Relaxed structures: TiNbGaC

The amount of Al in TiNbGaC was varied, by putting it in place of one Ga atom in cells of 32 and 16 atoms. In each cell the atoms and the lattice relaxed.

TiNbGaC (P63mc), relaxed in LDA (GPAW):
{"group": "P6_3mc", "cell": {"a": 3.043, "c": 13.32}, "sites": [["C", "2a", 0, 0, 0.0828], ["Ga", "2b", "1/3", "2/3", 0.3399], ["Nb", "2b", "1/3", "2/3", 0.6764], ["Ti", "2b", "1/3", "2/3", 0.9989]]}

TiNbGaC (P63mc), relaxed in HSE06 (our DFT code):
{"group": "P6_3mc", "cell": {"a": 3.064, "c": 13.584}, "sites": [["C", "2a", 0, 0, 0.0821], ["Ga", "2b", "1/3", "2/3", 0.3395], ["Nb", "2b", "1/3", "2/3", 0.6761], ["Ti", "2b", "1/3", "2/3", 0.0003]]}

Al substituting for Ga in TiNbGaC (P63mc), 12.5% Al, relaxed in r2SCAN (our DFT code):
{"group": "P3m1", "cell": {"a": 6.166, "c": 13.596}, "sites": [["Al", "1a", 0, 0, 0.3385], ["C", "1b", "1/3", "2/3", 0.0812], ["C", "1b", "1/3", "2/3", 0.583], ["C", "3d", 0.3335, 0.1668, 0.0816], ["C", "3d", 0.3336, 0.1668, 0.5831], ["Ga", "1c", "2/3", "1/3", 0.8397], ["Ga", "3d", 0.0008, 0.5004, 0.3398], ["Ga", "3d", 0.1665, 0.3331, 0.8398], ["Nb", "1a", 0, 0, 0.6771], ["Nb", "1c", "2/3", "1/3", 0.1762], ["Nb", "3d", 0.167, 0.334, 0.1756], ["Nb", "3d", 0.5001, 0.0001, 0.6771], ["Ti", "1a", 0, 0, 0.9991], ["Ti", "1c", "2/3", "1/3", 0.4999], ["Ti", "3d", 0.1667, 0.3333, 0.5006], ["Ti", "3d", 0.5002, 0.0004, 0.999]]}

Al substituting for Ga in TiNbGaC (P63mc), 12.5% Al, relaxed in PBEsol (our DFT code):
{"group": "P3m1", "cell": {"a": 6.125, "c": 13.514}, "sites": [["Al", "1a", 0, 0, 0.3388], ["C", "1b", "1/3", "2/3", 0.0815], ["C", "1b", "1/3", "2/3", 0.5833], ["C", "3d", 0.3335, 0.1668, 0.0819], ["C", "3d", 0.3336, 0.1668, 0.5833], ["Ga", "1c", "2/3", "1/3", 0.8398], ["Ga", "3d", 0.0014, 0.5007, 0.3398], ["Ga", "3d", 0.1665, 0.3331, 0.8398], ["Nb", "1a", 0, 0, 0.6767], ["Nb", "1c", "2/3", "1/3", 0.1758], ["Nb", "3d", 0.167, 0.334, 0.1752], ["Nb", "3d", 0.5001, 0.0002, 0.6767], ["Ti", "1a", 0, 0, 0.9991], ["Ti", "1c", "2/3", "1/3", 0.4999], ["Ti", "3d", 0.1668, 0.3336, 0.5007], ["Ti", "3d", 0.5002, 0.0004, 0.999]]}

Al substituting for Ga in TiNbGaC (P63mc), 12.5% Al, relaxed in HSE06 (our DFT code):
{"group": "P3m1", "cell": {"a": 6.127, "c": 13.621}, "sites": [["Al", "1a", 0, 0, 0.3383], ["C", "1b", "1/3", "2/3", 0.0812], ["C", "1b", "1/3", "2/3", 0.5827], ["C", "3d", 0.3335, 0.1667, 0.0816], ["C", "3d", 0.3336, 0.1668, 0.5828], ["Ga", "1c", "2/3", "1/3", 0.8395], ["Ga", "3d", 0.0009, 0.5005, 0.3396], ["Ga", "3d", 0.1666, 0.3332, 0.8396], ["Nb", "1a", 0, 0, 0.6765], ["Nb", "1c", "2/3", "1/3", 0.1757], ["Nb", "3d", 0.167, 0.3339, 0.1752], ["Nb", "3d", 0.5, 0.0001, 0.6764], ["Ti", "1a", 0, 0, 0.0001], ["Ti", "1c", "2/3", "1/3", 0.5007], ["Ti", "3d", 0.1666, 0.3332, 0.5013], ["Ti", "3d", 0.5002, 0.0004, 0]]}

Al substituting for Ga in TiNbGaC (P63mc), 25% Al, relaxed in r2SCAN (our DFT code):
16
Lattice="1.5399 -2.6672 0 -3.0798 0 0 0 0 -27.2877" pbc="T T T"
Ti -1.54 -0.889 -27.232
Ga 0 -1.778 -25.065
Nb -1.54 -0.889 -22.852
C 0 0 -21.571
Ti 0 -1.778 -20.448
Ga -1.54 -0.889 -18.281
Nb 0 -1.778 -16.065
C 0 0 -14.783
Ti -1.54 -0.889 -13.662
Ga 0 -1.778 -11.493
Nb -1.54 -0.889 -9.281
C 0 0 -8.004
Ti 0 -1.778 -6.872
Al -1.54 -0.889 -4.618
Nb 0 -1.778 -2.355
C 0 0 -1.067

Al substituting for Ga in TiNbGaC (P63mc), 25% Al, relaxed in PBEsol (our DFT code):
16
Lattice="1.5301 -2.6502 0 -3.0601 0 0 0 0 -27.1192" pbc="T T T"
Ti -1.53 -0.883 -27.063
Ga 0 -1.767 -24.911
Nb -1.53 -0.883 -22.706
C 0 0 -21.441
Ti 0 -1.767 -20.322
Ga -1.53 -0.883 -18.168
Nb 0 -1.767 -15.962
C 0 0 -14.696
Ti -1.53 -0.883 -13.578
Ga 0 -1.767 -11.424
Nb -1.53 -0.883 -9.22
C 0 0 -7.957
Ti 0 -1.767 -6.832
Al -1.53 -0.883 -4.592
Nb 0 -1.767 -2.334
C 0 0 -1.064

Al substituting for Ga in TiNbGaC (P63mc), 25% Al, relaxed in LDA (GPAW):
16
Lattice="1.5196 -2.632 0 -3.0392 0 0 0 0 -26.8387" pbc="T T T"
Ti -1.52 -0.877 -26.774
Ga 0 -1.755 -24.651
Nb -1.52 -0.877 -22.47
C 0 0 -21.221
Ti 0 -1.755 -20.104
Ga -1.52 -0.877 -17.981
Nb 0 -1.755 -15.799
C 0 0 -14.549
Ti -1.52 -0.877 -13.433
Ga 0 -1.755 -11.31
Nb -1.52 -0.877 -9.129
C 0 0 -7.882
Ti 0 -1.755 -6.759
Al -1.52 -0.877 -4.545
Nb 0 -1.755 -2.308
C 0 0 -1.054

Al substituting for Ga in TiNbGaC (P63mc), 25% Al, relaxed in HSE06 (our DFT code):
16
Lattice="1.531 -2.6519 0 -3.0621 0 0 0 0 -27.3108" pbc="T T T"
Ti -1.531 -0.884 -27.279
Ga 0 -1.768 -25.091
Nb -1.531 -0.884 -22.867
C 0 0 -21.591
Ti 0 -1.768 -20.482
Ga -1.531 -0.884 -18.293
Nb 0 -1.768 -16.067
C 0 0 -14.791
Ti -1.531 -0.884 -13.683
Ga 0 -1.768 -11.493
Nb -1.531 -0.884 -9.27
C 0 0 -7.996
Ti 0 -1.768 -6.879
Al -1.531 -0.884 -4.619
Nb 0 -1.768 -2.361
C 0 0 -1.077
